Relaxed structures: Pnma SnSe(100) on P63mc CdS(10-10)

3 cells of SnSe(100) on 2 of CdS(10-10), with [010] along [1-210]; the film is strained by +0.9% and −2.2% in the plane and +0.5% along its normal. The learned potential PET-MAD placed the film on the substrate, for up to three pairs of terminations. DFT then relaxed up to 6 Å on each side of the interface, with the rest of the substrate held and the rest of the film rigid, and the same atoms of each slab alone.

The interface (24 Cd, 24 S, 24 Se and 24 Sn atoms), relaxed in r2SCAN+rVV10:
96
Lattice="4.1492 0 0 0 13.5215 0 0 0 56" pbc="T T F"
S 2.075 4.019 6.84
S 2.075 10.78 6.84
Cd 2.078 6.305 7.592
Cd 2.078 13.066 7.592
Cd 0 3.365 8.08
Cd 0 10.125 8.08
S 0.002 0.775 8.229
S 0.002 7.536 8.229
S 0 4.176 10.546
S 0 10.937 10.546
Cd 0 6.713 10.648
Cd 0 13.474 10.648
S 2.075 0.842 11.772
Cd 2.075 3.383 11.772
S 2.075 7.603 11.772
Cd 2.075 10.144 11.772
Cd 2.075 0.003 14.168
S 2.075 4.223 14.168
Cd 2.075 6.764 14.168
S 2.075 10.984 14.168
S 0 0.842 15.365
Cd 0 3.383 15.365
S 0 7.603 15.365
Cd 0 10.144 15.365
Cd 0 0.003 17.761
S 0 4.223 17.761
Cd 0 6.764 17.761
S 0 10.984 17.761
S 2.075 0.842 18.959
Cd 2.075 3.383 18.959
S 2.075 7.603 18.959
Cd 2.075 10.144 18.959
Cd 2.075 0.003 21.354
S 2.075 4.223 21.354
Cd 2.075 6.764 21.354
S 2.075 10.984 21.354
S 0 0.821 22.538
S 0 7.659 22.455
Cd 0 3.357 22.554
Cd 0 10.197 22.575
Cd 0.004 6.757 24.798
Cd 0.004 0.047 24.971
S 4.149 4.224 24.951
S 0.005 10.998 25
S 2.079 7.463 25.992
Cd 2.08 9.943 26.012
S 2.078 0.944 26.052
Cd 2.073 3.477 26.196
Sn 2.084 5.828 28.366
Sn 2.085 0.905 28.813
Se 0.011 2.829 28.766
Se 0.009 7.535 28.933
Sn 2.086 10.319 28.893
Se 0.011 12.067 29.169
Se 2.085 5.231 31.15
Se 2.084 9.587 31.411
Sn 0.01 3.39 31.484
Se 2.087 0.806 31.742
Sn 0.009 7.685 31.677
Sn 0.013 12.534 32.009
Sn 2.089 2.333 34.526
Sn 2.089 6.841 34.526
Sn 2.089 11.348 34.526
Se 0.011 0.536 34.863
Se 0.011 5.043 34.863
Se 0.011 9.55 34.863
Se 2.083 2.79 37.259
Se 2.083 7.297 37.259
Se 2.083 11.804 37.259
Sn 0.009 0.082 37.596
Sn 0.009 4.589 37.596
Sn 0.009 9.096 37.596
Sn 2.074 1.146 40.298
Sn 2.074 5.653 40.298
Sn 2.074 10.161 40.298
Se 0.003 2.943 40.646
Se 0.003 7.45 40.646
Se 0.003 11.957 40.646
Se 2.08 0.689 43.031
Se 2.08 5.196 43.031
Se 2.08 9.704 43.031
Sn 0.005 3.398 43.376
Sn 0.005 7.905 43.376
Sn 0.005 12.413 43.376
Sn 2.076 2.386 46.145
Sn 2.076 6.894 46.145
Sn 2.076 11.401 46.145
Se 0 0.549 46.436
Se 0 5.057 46.436
Se 0 9.564 46.436
Se 2.078 2.81 48.853
Se 2.078 7.317 48.853
Se 2.078 11.825 48.853
Sn 0.001 0.158 49.143
Sn 0.001 4.665 49.143
Sn 0.001 9.172 49.143

The strained slab of Pnma SnSe(100) alone (24 Se and 24 Sn atoms), relaxed in r2SCAN+rVV10:
48
Lattice="4.1492 0 0 0 13.5215 0 0 0 33.6" pbc="T T F"
Sn 2.089 1.011 6.636
Sn 2.087 5.518 6.636
Sn 2.087 10.026 6.636
Se 0.014 2.867 6.92
Se 0.013 7.374 6.919
Se 0.012 11.882 6.92
Se 2.088 0.611 9.319
Se 2.088 5.118 9.319
Se 2.088 9.625 9.319
Sn 0.014 3.267 9.623
Sn 0.014 7.774 9.623
Sn 0.013 12.282 9.623
Sn 2.092 2.28 12.374
Sn 2.092 6.787 12.374
Sn 2.092 11.295 12.374
Se 0.014 0.483 12.711
Se 0.014 4.99 12.711
Se 0.014 9.497 12.711
Se 2.087 2.737 15.107
Se 2.087 7.244 15.107
Se 2.087 11.751 15.107
Sn 0.012 0.029 15.444
Sn 0.012 4.536 15.444
Sn 0.012 9.043 15.444
Sn 2.078 1.093 18.146
Sn 2.078 5.6 18.146
Sn 2.078 10.107 18.146
Se 0.006 2.89 18.494
Se 0.006 7.397 18.494
Se 0.006 11.904 18.494
Se 2.083 0.636 20.879
Se 2.083 5.143 20.879
Se 2.083 9.65 20.879
Sn 0.008 3.345 21.224
Sn 0.008 7.852 21.224
Sn 0.008 12.359 21.224
Sn 2.08 2.333 23.993
Sn 2.08 6.84 23.993
Sn 2.08 11.348 23.993
Se 0.004 0.496 24.284
Se 0.004 5.003 24.284
Se 0.004 9.511 24.284
Se 2.081 2.757 26.701
Se 2.081 7.264 26.701
Se 2.081 11.771 26.701
Sn 0.005 0.104 26.991
Sn 0.005 4.612 26.991
Sn 0.005 9.119 26.991
